Relaxed point defects in Sr6NbO8 (Fm-3m)

Each is one defect in a periodic cell, named by the atoms that it adds and removes. Nearby atoms may have rearranged, and its site needn't be the most stable one. Unless it was free, the lattice is the bulk crystal's, which may come from another functional.

One Nb vacancy (Nb3O32Sr24, net moment 1 μB), relaxed in r2SCAN:
59
Lattice="-10.0422 0 0 0 -10.128 0 0 0 10.1281" pbc="T T T"
O -2.723 -10.127 0.001
Sr -7.62 -7.655 0.001
Sr -2.477 -7.655 0.001
O -0.027 -7.409 0
O -5.049 -7.076 0
O -7.057 -5.063 0.001
Nb -5.049 -5.063 0.001
O -3.04 -5.063 0.001
O -5.049 -3.05 0
O -0.028 -2.716 0
Sr -7.619 -2.471 0
Sr -2.478 -2.471 0
O -7.375 0.001 0
O -5.049 -5.063 2.047
Sr -2.478 -10.127 2.473
Sr -0.028 -7.658 2.469
Sr -5.049 -7.647 2.481
Sr -7.611 -5.063 2.48
Sr -2.486 -5.063 2.48
Sr -5.049 -2.48 2.481
Sr -0.027 -2.468 2.469
Sr -7.619 0.001 2.473
O -7.539 -7.574 2.553
O -2.558 -7.575 2.553
O -7.539 -2.552 2.553
O -2.558 -2.551 2.553
O -0.027 0.001 2.717
O -0.028 -5.063 3.053
O -5.049 0.001 3.052
O -7.057 -10.127 5.065
Nb -5.049 -10.127 5.065
O -3.04 -10.127 5.065
O -5.049 -8.081 5.065
Sr -7.611 -7.647 5.065
Sr -2.487 -7.647 5.065
O -0.028 -7.075 5.064
O -8.026 -5.063 5.065
O -2.071 -5.063 5.065
Nb -0.028 -5.063 5.065
O -0.028 -3.051 5.065
Sr -7.611 -2.479 5.065
Sr -2.486 -2.479 5.065
O -5.049 -2.046 5.065
O -0.028 -5.063 7.077
O -5.049 0.001 7.077
O -0.027 -10.127 7.412
O -7.539 -7.574 7.576
Sr -5.049 -7.646 7.648
O -2.558 -7.575 7.576
Sr -7.611 -5.063 7.649
Sr -2.486 -5.063 7.649
O -7.539 -2.552 7.576
O -2.558 -2.551 7.576
Sr -5.049 -2.48 7.648
Sr -2.478 -10.127 7.657
Sr -0.028 -7.658 7.66
Sr -0.027 -2.468 7.66
Sr -7.619 0.001 7.657
O -5.049 -5.063 8.082

One O vacancy (Nb4O31Sr24, net moment 2 μB), relaxed in r2SCAN:
59
Lattice="-10.0422 0 0 0 -10.128 0 0 0 10.1281" pbc="T T T"
Nb 0 -10.08 0
Sr -7.468 -7.631 0
Sr -2.574 -7.631 0
O -5.021 -7.214 0
O -7.029 -5.053 0
O -3.013 -5.053 0
Nb -5.021 -5.046 0
O -5.021 -2.909 0
Sr -7.543 -2.495 0
Sr -2.499 -2.495 0
O 0 -2.268 0
O -7.885 -0.004 0
O -2.157 -0.004 0
O -5.021 -5.06 2.162
O 0 -0.003 2.17
Sr -7.512 -10.126 2.499
Sr -2.531 -10.126 2.499
Sr -5.021 -7.587 2.534
Sr -7.538 -5.062 2.489
Sr -2.504 -5.062 2.489
O -7.538 -2.54 2.547
Sr -5.021 -2.529 2.514
O -2.504 -2.54 2.547
Sr 0 -2.501 2.471
O -7.534 -7.585 2.552
O -2.508 -7.585 2.552
Sr 0 -7.629 2.565
O -5.021 -10.122 2.918
O 0 -5.049 3.057
O -7.05 -10.118 5.064
Nb -5.021 -10.127 5.064
O -2.992 -10.118 5.064
O -5.021 -7.959 5.064
Sr -7.485 -7.577 5.064
Sr -2.557 -7.577 5.064
O 0 -7.096 5.064
O -8.006 -5.06 5.064
O -2.036 -5.06 5.064
Nb 0 -5.044 5.064
O 0 -3.027 5.064
Sr -7.504 -2.534 5.064
Sr -2.539 -2.534 5.064
O -5.021 -2.145 5.064
O 0 -5.049 7.072
O -5.021 -10.122 7.21
Sr -7.512 -10.126 7.629
Sr -2.531 -10.126 7.629
O -7.534 -7.585 7.576
Sr -5.021 -7.587 7.594
O -2.508 -7.585 7.576
Sr 0 -7.629 7.563
Sr -7.538 -5.062 7.639
Sr -2.504 -5.062 7.639
O -7.538 -2.54 7.581
Sr -5.021 -2.529 7.614
O -2.504 -2.54 7.581
Sr 0 -2.501 7.657
O -5.021 -5.06 7.966
O 0 -0.003 7.958
